Relaxed crystal structures

SmAgSb2 (P4/nmm), relaxed in PBEsol:
{"group": "P4/nmm", "origin": 2, "cell": {"a": 4.314, "c": 10.332}, "sites": [["Sm", "2c", 0.25, 0.25, 0.2383], ["Ag", "2b", 0.75, 0.25, 0.5], ["Sb", "2a", 0.75, 0.25, 0], ["Sb", "2c", 0.25, 0.25, 0.6797]]}

SmGaSb2 (C2221), relaxed in r2SCAN:
{"group": "C222_1", "cell": {"a": 4.618, "b": 25.133, "c": 4.363}, "sites": [["Sm", "4b", 0, 0.1572, 0.25], ["Ga", "4a", 0.1493, 0, 0], ["Sb", "4b", 0, 0.7503, 0.25], ["Sb", "4b", 0, 0.5772, 0.25]]}

SmAg5Sb2 (P4/nmm), relaxed in r2SCAN:
{"group": "P4/nmm", "origin": 2, "cell": {"a": 4.291, "c": 18.523}, "sites": [["Sm", "2c", 0.25, 0.25, 0.1357], ["Sb", "2a", 0.75, 0.25, 0], ["Sb", "2c", 0.25, 0.25, 0.8107], ["Ag", "4f", 0.75, 0.25, 0.2929], ["Ag", "2c", 0.25, 0.25, 0.3976], ["Ag", "2c", 0.25, 0.25, 0.6036], ["Ag", "2b", 0.75, 0.25, 0.5]]}

SmSn4Sb3Te2 (R-3m), relaxed in r2SCAN:
{"group": "R-3m", "cell": {"a": 4.383, "c": 56.829}, "sites": [["Sm", "3a", 0, 0, 0], ["Te", "6c", 0, 0, 0.6992], ["Sn", "6c", 0, 0, 0.4078], ["Sb", "6c", 0, 0, 0.102], ["Sn", "6c", 0, 0, 0.8028], ["Sb", "3b", 0, 0, 0.5]]}

SmMg2Pt2Sb3 (P3m1), relaxed in r2SCAN:
{"group": "P3m1", "cell": {"a": 4.438, "c": 22.08}, "sites": [["Sb", "1a", 0, 0, 0], ["Sm", "1b", "1/3", "2/3", 0.0806], ["Sb", "1c", "2/3", "1/3", 0.1744], ["Pt", "1b", "1/3", "2/3", 0.2155], ["Mg", "1a", 0, 0, 0.2566], ["Sb", "1b", "1/3", "2/3", 0.339], ["Pt", "1a", 0, 0, 0.3801], ["Mg", "1c", "2/3", "1/3", 0.4217], ["Sb", "1a", 0, 0, 0.5038], ["Pt", "1c", "2/3", "1/3", 0.546], ["Mg", "1b", "1/3", "2/3", 0.5875], ["Sb", "1c", "2/3", "1/3", 0.6682], ["Pt", "1b", "1/3", "2/3", 0.7106], ["Mg", "1a", 0, 0, 0.7622], ["Sb", "1b", "1/3", "2/3", 0.8329], ["Sm", "1c", "2/3", "1/3", 0.9155]]}

SmMg2Cu2Sb3 (P3m1), relaxed in r2SCAN:
{"group": "P3m1", "cell": {"a": 4.372, "c": 21.861}, "sites": [["Sb", "1a", 0, 0, 0], ["Sm", "1b", "1/3", "2/3", 0.0821], ["Sb", "1c", "2/3", "1/3", 0.178], ["Cu", "1b", "1/3", "2/3", 0.2206], ["Mg", "1a", 0, 0, 0.2599], ["Sb", "1b", "1/3", "2/3", 0.3419], ["Cu", "1a", 0, 0, 0.3829], ["Mg", "1c", "2/3", "1/3", 0.424], ["Sb", "1a", 0, 0, 0.5049], ["Cu", "1c", "2/3", "1/3", 0.5464], ["Mg", "1b", "1/3", "2/3", 0.5887], ["Sb", "1c", "2/3", "1/3", 0.6685], ["Cu", "1b", "1/3", "2/3", 0.7084], ["Mg", "1a", 0, 0, 0.7637], ["Sb", "1b", "1/3", "2/3", 0.829], ["Sm", "1c", "2/3", "1/3", 0.9148]]}

Sm2Mg7Sb7 (P-3m1), relaxed in r2SCAN:
{"group": "P-3m1", "cell": {"a": 4.518, "c": 24.935}, "sites": [["Sb", "1a", 0, 0, 0], ["Sm", "2d", "1/3", "2/3", 0.0737], ["Sb", "2d", "1/3", "2/3", 0.8557], ["Mg", "2c", 0, 0, 0.203], ["Sb", "2d", "1/3", "2/3", 0.2751], ["Mg", "2d", "1/3", "2/3", 0.6853], ["Mg", "2d", "1/3", "2/3", 0.392], ["Sb", "2d", "1/3", "2/3", 0.5661], ["Mg", "1b", 0, 0, 0.5]]}

Sm2Mg7Bi2Sb5 (P-3m1), relaxed in r2SCAN:
{"group": "P-3m1", "cell": {"a": 4.538, "c": 25.079}, "sites": [["Sb", "1a", 0, 0, 0], ["Sm", "2d", "1/3", "2/3", 0.0725], ["Bi", "2d", "1/3", "2/3", 0.8542], ["Mg", "2c", 0, 0, 0.2084], ["Sb", "2d", "1/3", "2/3", 0.2772], ["Mg", "2d", "1/3", "2/3", 0.6834], ["Mg", "2d", "1/3", "2/3", 0.3938], ["Sb", "2d", "1/3", "2/3", 0.5656], ["Mg", "1b", 0, 0, 0.5]]}
